Relaxed structures: Na2SiTeO6

In Na2SiTeO6, one Te atom in 4 was replaced by V, Se or Ta. All runs used one cell of 40 atoms, in which the atoms and the lattice relaxed.

Na2SiTeO6 (R3), relaxed in HSE06:
{"group": "R3", "cell": {"a": 4.974, "c": 15.989}, "sites": [["Na", "3a", 0, 0, 0.0007], ["Na", "3a", 0, 0, 0.7188], ["O", "9b", 0.0613, 0.7163, 0.1284], ["O", "9b", 0.0622, 0.3562, 0.259], ["Si", "3a", 0, 0, 0.5235], ["Te", "3a", 0, 0, 0.1972]]}

Na2SiTeO6 (R3), relaxed in PBEsol:
{"group": "R3", "cell": {"a": 5.002, "c": 15.965}, "sites": [["Na", "3a", 0, 0, 0.0009], ["Na", "3a", 0, 0, 0.7193], ["O", "9b", 0.0625, 0.716, 0.1273], ["O", "9b", 0.0629, 0.3589, 0.2599], ["Si", "3a", 0, 0, 0.5233], ["Te", "3a", 0, 0, 0.1974]]}

Na2SiTeO6 (R3), relaxed in r2SCAN+D3(BJ):
{"group": "R3", "cell": {"a": 4.968, "c": 15.711}, "sites": [["Na", "3a", 0, 0, 0.2824], ["Na", "3a", 0, 0, 0.9973], ["O", "9b", 0.0123, 0.6181, 0.2064], ["O", "9b", 0.0246, 0.3941, 0.0731], ["Si", "3a", 0, 0, 0.4772], ["Te", "3a", 0, 0, 0.8022]]}

V substituting for Te in Na2SiTeO6 (R3), 1 in 4, spin-polarized, relaxed in HSE06:
{"group": "R3", "cell": {"a": 9.944, "c": 15.841}, "sites": [["Na", "3a", 0, 0, 0.0035], ["Na", "3a", 0, 0, 0.7181], ["Na", "9b", 0.0055, 0.5006, 0.721], ["Na", "9b", 0.0077, 0.5062, 0.999], ["O", "9b", 0.0049, 0.6965, 0.7948], ["O", "9b", 0.0062, 0.1982, 0.7948], ["O", "9b", 0.0104, 0.3136, 0.9264], ["O", "9b", 0.012, 0.8126, 0.9269], ["O", "9b", 0.0179, 0.8631, 0.5923], ["O", "9b", 0.0244, 0.1609, 0.4611], ["O", "9b", 0.1708, 0.0369, 0.1295], ["O", "9b", 0.1744, 0.1365, 0.2559], ["Si", "3a", 0, 0, 0.5231], ["Si", "9b", 0.1673, 0.3348, 0.8566], ["Te", "9b", 0.0002, 0.5001, 0.1975], ["V", "3a", 0, 0, 0.1972]]}

V substituting for Te in Na2SiTeO6 (R3), 1 in 4, spin-polarized, relaxed in PBEsol:
{"group": "R3", "cell": {"a": 9.989, "c": 15.815}, "sites": [["Na", "3a", 0, 0, 0.0051], ["Na", "3a", 0, 0, 0.7183], ["Na", "9b", 0.0054, 0.4998, 0.7212], ["Na", "9b", 0.0084, 0.5074, 0.9991], ["O", "9b", 0.0064, 0.6968, 0.7939], ["O", "9b", 0.0071, 0.1986, 0.7936], ["O", "9b", 0.0118, 0.3153, 0.9271], ["O", "9b", 0.0139, 0.8142, 0.9277], ["O", "9b", 0.0166, 0.8632, 0.5932], ["O", "9b", 0.0247, 0.1603, 0.4598], ["O", "9b", 0.1706, 0.0357, 0.1286], ["O", "9b", 0.1746, 0.1369, 0.2569], ["Si", "3a", 0, 0, 0.5228], ["Si", "9b", 0.1679, 0.3368, 0.8562], ["Te", "9b", 0, 0.5003, 0.1977], ["V", "3a", 0, 0, 0.1982]]}

V substituting for Te in Na2SiTeO6 (R3), 1 in 4, spin-polarized, relaxed in r2SCAN:
{"group": "R3", "cell": {"a": 9.957, "c": 15.718}, "sites": [["Na", "3a", 0, 0, 0.0057], ["Na", "3a", 0, 0, 0.7174], ["Na", "9b", 0.0051, 0.5001, 0.7199], ["Na", "9b", 0.0076, 0.5065, 0.0004], ["O", "9b", 0.0056, 0.6963, 0.794], ["O", "9b", 0.0066, 0.198, 0.7938], ["O", "9b", 0.0111, 0.315, 0.927], ["O", "9b", 0.0129, 0.8142, 0.9275], ["O", "9b", 0.0168, 0.8627, 0.5931], ["O", "9b", 0.0242, 0.1606, 0.4601], ["O", "9b", 0.1713, 0.0358, 0.1285], ["O", "9b", 0.1754, 0.1381, 0.257], ["Si", "3a", 0, 0, 0.5227], ["Si", "9b", 0.1677, 0.336, 0.856], ["Te", "9b", 0.0001, 0.5002, 0.1979], ["V", "3a", 0, 0, 0.1982]]}

V substituting for Te in Na2SiTeO6 (R3), 1 in 4, spin-polarized, relaxed in r2SCAN+D3(BJ):
{"group": "R3", "cell": {"a": 9.929, "c": 15.566}, "sites": [["Na", "3a", 0, 0, 0.0062], ["Na", "3a", 0, 0, 0.7172], ["Na", "9b", 0.0049, 0.5, 0.7195], ["Na", "9b", 0.0077, 0.5066, 0.0009], ["O", "9b", 0.0057, 0.6961, 0.7934], ["O", "9b", 0.0065, 0.1978, 0.7931], ["O", "9b", 0.0111, 0.3154, 0.9275], ["O", "9b", 0.0131, 0.8147, 0.928], ["O", "9b", 0.0162, 0.8623, 0.5936], ["O", "9b", 0.0242, 0.1606, 0.4595], ["O", "9b", 0.1712, 0.0354, 0.1279], ["O", "9b", 0.1754, 0.1383, 0.2576], ["Si", "3a", 0, 0, 0.5225], ["Si", "9b", 0.1676, 0.336, 0.8558], ["Te", "9b", 0.0001, 0.5003, 0.198], ["V", "3a", 0, 0, 0.1985]]}

Se substituting for Te in Na2SiTeO6 (R3), 1 in 4, relaxed in HSE06:
{"group": "R3", "cell": {"a": 9.851, "c": 15.988}, "sites": [["Na", "3a", 0, 0, 0.0032], ["Na", "3a", 0, 0, 0.7186], ["Na", "9b", 0.0003, 0.4987, 0.7189], ["Na", "9b", 0.0047, 0.5044, 0.0007], ["O", "9b", 0.0072, 0.6967, 0.7949], ["O", "9b", 0.0083, 0.2013, 0.795], ["O", "9b", 0.0125, 0.316, 0.9261], ["O", "9b", 0.0143, 0.811, 0.9268], ["O", "9b", 0.0183, 0.8632, 0.5925], ["O", "9b", 0.0246, 0.161, 0.4619], ["O", "9b", 0.1612, 0.0237, 0.1302], ["O", "9b", 0.1647, 0.1395, 0.2549], ["Se", "3a", 0, 0, 0.195], ["Si", "3a", 0, 0, 0.5239], ["Si", "9b", 0.1702, 0.341, 0.8569], ["Te", "9b", 0.1667, 0.8329, 0.5308]]}

Se substituting for Te in Na2SiTeO6 (R3), 1 in 4, relaxed in PBEsol:
{"group": "R3", "cell": {"a": 9.91, "c": 15.967}, "sites": [["Na", "3a", 0, 0, 0.0032], ["Na", "3a", 0, 0, 0.7191], ["Na", "9b", 0, 0.4985, 0.7193], ["Na", "9b", 0.0045, 0.5044, 0.0009], ["O", "9b", 0.0079, 0.6973, 0.7938], ["O", "9b", 0.009, 0.2019, 0.7939], ["O", "9b", 0.0136, 0.3169, 0.927], ["O", "9b", 0.0158, 0.8119, 0.9277], ["O", "9b", 0.0173, 0.8635, 0.5934], ["O", "9b", 0.0245, 0.1602, 0.4608], ["O", "9b", 0.1624, 0.0245, 0.129], ["O", "9b", 0.1663, 0.1404, 0.2559], ["Se", "3a", 0, 0, 0.1952], ["Si", "3a", 0, 0, 0.5236], ["Si", "9b", 0.1701, 0.3409, 0.8567], ["Te", "9b", 0.1667, 0.8328, 0.531]]}

Se substituting for Te in Na2SiTeO6 (R3), 1 in 4, relaxed in r2SCAN:
{"group": "R3", "cell": {"a": 9.872, "c": 15.87}, "sites": [["Na", "3a", 0, 0, 0.0044], ["Na", "3a", 0, 0, 0.7179], ["Na", "9b", 0.0044, 0.5043, 0.0021], ["Na", "9b", 0.1654, 0.3337, 0.0513], ["O", "9b", 0.0076, 0.6967, 0.794], ["O", "9b", 0.0085, 0.2012, 0.7941], ["O", "9b", 0.0129, 0.317, 0.9268], ["O", "9b", 0.0151, 0.8121, 0.9275], ["O", "9b", 0.0172, 0.8628, 0.5932], ["O", "9b", 0.0244, 0.1606, 0.461], ["O", "9b", 0.1622, 0.0238, 0.1292], ["O", "9b", 0.1659, 0.1405, 0.2559], ["Se", "3a", 0, 0, 0.1954], ["Si", "3a", 0, 0, 0.5235], ["Si", "9b", 0.17, 0.3408, 0.8565], ["Te", "9b", 0.1666, 0.8328, 0.5311]]}

Se substituting for Te in Na2SiTeO6 (R3), 1 in 4, relaxed in r2SCAN+D3(BJ):
{"group": "R3", "cell": {"a": 9.842, "c": 15.721}, "sites": [["Na", "3a", 0, 0, 0.0049], ["Na", "3a", 0, 0, 0.7176], ["Na", "9b", 0.0044, 0.5043, 0.0027], ["Na", "9b", 0.1656, 0.3341, 0.0508], ["O", "9b", 0.0077, 0.6965, 0.7935], ["O", "9b", 0.0084, 0.201, 0.7935], ["O", "9b", 0.0129, 0.3174, 0.9273], ["O", "9b", 0.0153, 0.8127, 0.928], ["O", "9b", 0.0166, 0.8623, 0.5937], ["O", "9b", 0.0243, 0.1607, 0.4604], ["O", "9b", 0.1621, 0.0233, 0.1288], ["O", "9b", 0.166, 0.1408, 0.2564], ["Se", "3a", 0, 0, 0.1956], ["Si", "3a", 0, 0, 0.5233], ["Si", "9b", 0.1698, 0.3409, 0.8563], ["Te", "9b", 0.1665, 0.8327, 0.5313]]}

Ta substituting for Te in Na2SiTeO6 (R3), 1 in 4, spin-polarized, relaxed in HSE06:
{"group": "R3", "cell": {"a": 10.023, "c": 15.885}, "sites": [["Na", "3a", 0, 0, 0.0001], ["Na", "3a", 0, 0, 0.7186], ["Na", "9b", 0.0018, 0.5016, 0.9994], ["Na", "9b", 0.0043, 0.5014, 0.7205], ["O", "9b", 0.0034, 0.6969, 0.795], ["O", "9b", 0.0049, 0.1956, 0.7949], ["O", "9b", 0.0093, 0.8149, 0.9256], ["O", "9b", 0.0099, 0.312, 0.9259], ["O", "9b", 0.0196, 0.8646, 0.5921], ["O", "9b", 0.0242, 0.1606, 0.4612], ["O", "9b", 0.1795, 0.0415, 0.1279], ["O", "9b", 0.1863, 0.1456, 0.2596], ["Si", "3a", 0, 0, 0.523], ["Si", "9b", 0.0039, 0.5027, 0.5235], ["Ta", "3a", 0, 0, 0.1989], ["Te", "9b", 0.0006, 0.4997, 0.1972]]}

Ta substituting for Te in Na2SiTeO6 (R3), 1 in 4, spin-polarized, relaxed in PBEsol:
{"group": "R3", "cell": {"a": 10.06, "c": 15.867}, "sites": [["Na", "3a", 0, 0, 0.0022], ["Na", "3a", 0, 0, 0.7185], ["Na", "9b", 0.0036, 0.5033, 0.9994], ["Na", "9b", 0.0047, 0.5008, 0.7208], ["O", "9b", 0.0048, 0.6971, 0.7941], ["O", "9b", 0.0061, 0.1963, 0.7938], ["O", "9b", 0.011, 0.3135, 0.9266], ["O", "9b", 0.0114, 0.8167, 0.9263], ["O", "9b", 0.018, 0.8645, 0.593], ["O", "9b", 0.0243, 0.16, 0.46], ["O", "9b", 0.1784, 0.0402, 0.127], ["O", "9b", 0.1861, 0.1454, 0.2606], ["Si", "3a", 0, 0, 0.5226], ["Si", "9b", 0.0012, 0.5009, 0.5232], ["Ta", "3a", 0, 0, 0.1995], ["Te", "9b", 0.0007, 0.5001, 0.1974]]}

Ta substituting for Te in Na2SiTeO6 (R3), 1 in 4, spin-polarized, relaxed in r2SCAN:
{"group": "R3", "cell": {"a": 10.029, "c": 15.766}, "sites": [["Na", "3a", 0, 0, 0.0028], ["Na", "3a", 0, 0, 0.7175], ["Na", "9b", 0.0027, 0.5024, 0.0007], ["Na", "9b", 0.0047, 0.5012, 0.7196], ["O", "9b", 0.0039, 0.6966, 0.7942], ["O", "9b", 0.0056, 0.1957, 0.794], ["O", "9b", 0.0104, 0.8166, 0.9262], ["O", "9b", 0.0105, 0.3135, 0.9265], ["O", "9b", 0.0183, 0.864, 0.5929], ["O", "9b", 0.0238, 0.1603, 0.4602], ["O", "9b", 0.1791, 0.0404, 0.1269], ["O", "9b", 0.1865, 0.7066, 0.9271], ["Si", "3a", 0, 0, 0.5225], ["Si", "9b", 0.002, 0.5017, 0.523], ["Ta", "3a", 0, 0, 0.1997], ["Te", "9b", 0.0007, 0.4999, 0.1975]]}

Ta substituting for Te in Na2SiTeO6 (R3), 1 in 4, spin-polarized, relaxed in r2SCAN+D3(BJ):
{"group": "R3", "cell": {"a": 10.001, "c": 15.607}, "sites": [["Na", "3a", 0, 0, 0.0036], ["Na", "3a", 0, 0, 0.7172], ["Na", "9b", 0.0026, 0.5023, 0.0014], ["Na", "9b", 0.0051, 0.5014, 0.7193], ["O", "9b", 0.0037, 0.6964, 0.7935], ["O", "9b", 0.0056, 0.1956, 0.7933], ["O", "9b", 0.0104, 0.8171, 0.9266], ["O", "9b", 0.0108, 0.314, 0.927], ["O", "9b", 0.0179, 0.8638, 0.5934], ["O", "9b", 0.0236, 0.1603, 0.4596], ["O", "9b", 0.179, 0.0403, 0.1262], ["O", "9b", 0.1858, 0.7061, 0.9277], ["Si", "3a", 0, 0, 0.5223], ["Si", "9b", 0.002, 0.5018, 0.5227], ["Ta", "3a", 0, 0, 0.2002], ["Te", "9b", 0.0007, 0.4998, 0.1977]]}
